Relaxed structures from a DFT study of the aqueous oxidation of the Ge-Ge bond of GeH2(OH)-GeH3 (a cluster model of germanium) by peracetic acid; 3 further explicit waters, multistep oxidation

They can include metastable forms and fragments. Learned potentials proposed many of the starting structures.

The reactants' complex (2 C, 2 Ge, 16 H and 7 O atoms, singlet), relaxed in B3LYP-D4 in a continuum of water:
27
pbc="F F F"
O -0.154 -1.316 -0.404
Ge -1.409 -1.053 -1.727
Ge -1.245 1.312 -2.271
O -0.653 -0.656 2.048
O -1.497 0.483 1.864
C -0.835 1.663 1.931
C -1.804 2.805 1.893
O 0.371 1.752 2.036
O 1.902 0.463 -0.08
O 1.504 -3.441 -0.38
O 3.451 -1.725 0.524
H 1.145 -0.128 -0.31
H -1.016 -2.011 -2.868
H -2.759 -1.474 -1.112
H -1.321 2.15 -0.984
H -2.402 1.712 -3.206
H 0.094 1.59 -2.979
H 0.359 -2.166 -0.468
H -2.776 2.504 1.482
H -1.369 3.622 1.303
H -1.947 3.157 2.928
H 2.98 -0.873 0.339
H 1.573 0.939 0.705
H 1.737 -3.781 -1.257
H 2.283 -2.899 -0.095
H 4.265 -1.684 0
H -0.476 -0.946 1.088

The products' complex (2 C, 2 Ge, 16 H and 7 O atoms, singlet), relaxed in B3LYP-D4 in a continuum of water:
27
pbc="F F F"
O 0.757 -1.838 -0.415
Ge -0.664 -2.293 0.611
Ge -1.136 0.394 2.392
O -1.525 -0.773 1.043
O 0.993 1.602 -0.239
C 2.018 1.243 0.337
C 2.96 2.199 1.011
O 2.378 -0.021 0.445
O 0.125 -1.427 -3.002
O -3.098 0.259 -0.899
O -0.823 1.001 -2.293
H 1.691 -0.669 0.058
H -1.642 -3.109 -0.235
H -0.071 -2.917 1.875
H -2.018 -0.011 3.585
H 0.36 0.26 2.712
H -1.51 1.772 1.834
H 0.521 -1.735 -1.378
H 4.003 1.941 0.777
H 2.831 2.1 2.101
H 2.741 3.231 0.712
H -0.611 -1.983 -3.3
H -0.273 -0.529 -2.84
H -2.578 -0.159 -0.164
H -3.567 -0.475 -1.323
H -1.673 0.777 -1.843
H -0.192 1.162 -1.561

An intermediate (2 C, 2 Ge, 16 H and 7 O atoms, singlet), relaxed in B3LYP-D4 in a continuum of water:
27
pbc="F F F"
O 0.211 -2.448 -2.352
Ge 0.233 -0.161 -1.452
Ge 1.031 -1.116 0.643
O -0.062 1.7 -0.905
O 1.207 2.292 -0.583
C 1.298 2.707 0.697
C 2.658 3.278 0.97
O 0.393 2.604 1.499
O -1.583 -3.463 -0.6
O -2.243 1.206 0.839
O -3.044 -1.402 0.454
H -0.42 -2.901 -1.73
H -1.232 -0.291 -1.875
H 1.248 0.077 -2.578
H 2.043 -0.152 1.291
H -0.148 -1.324 1.608
H 1.723 -2.466 0.383
H 1.064 -2.888 -2.214
H 3.205 2.554 1.594
H 2.544 4.209 1.543
H 3.223 3.461 0.048
H -1.136 -3.873 0.155
H -2.71 -0.477 0.557
H -1.392 1.502 0.449
H -2.15 1.378 1.788
H -3.887 -1.313 -0.014
H -2.074 -2.692 -0.217

A reactant or product on its own (2 Ge, 6 H and 2 O atoms, singlet), relaxed in B3LYP-D4 in a continuum of water:
10
pbc="F F F"
O -0.999 -1.609 -1.159
Ge 0.672 -1.067 -0.71
O 0.548 -0.056 0.765
Ge -0.24 1.575 0.929
H -1.344 -2.273 -0.541
H 1.531 -2.271 -0.315
H 1.112 -0.217 -1.906
H 0.474 2.233 2.118
H -0.018 2.34 -0.389
H -1.735 1.346 1.208
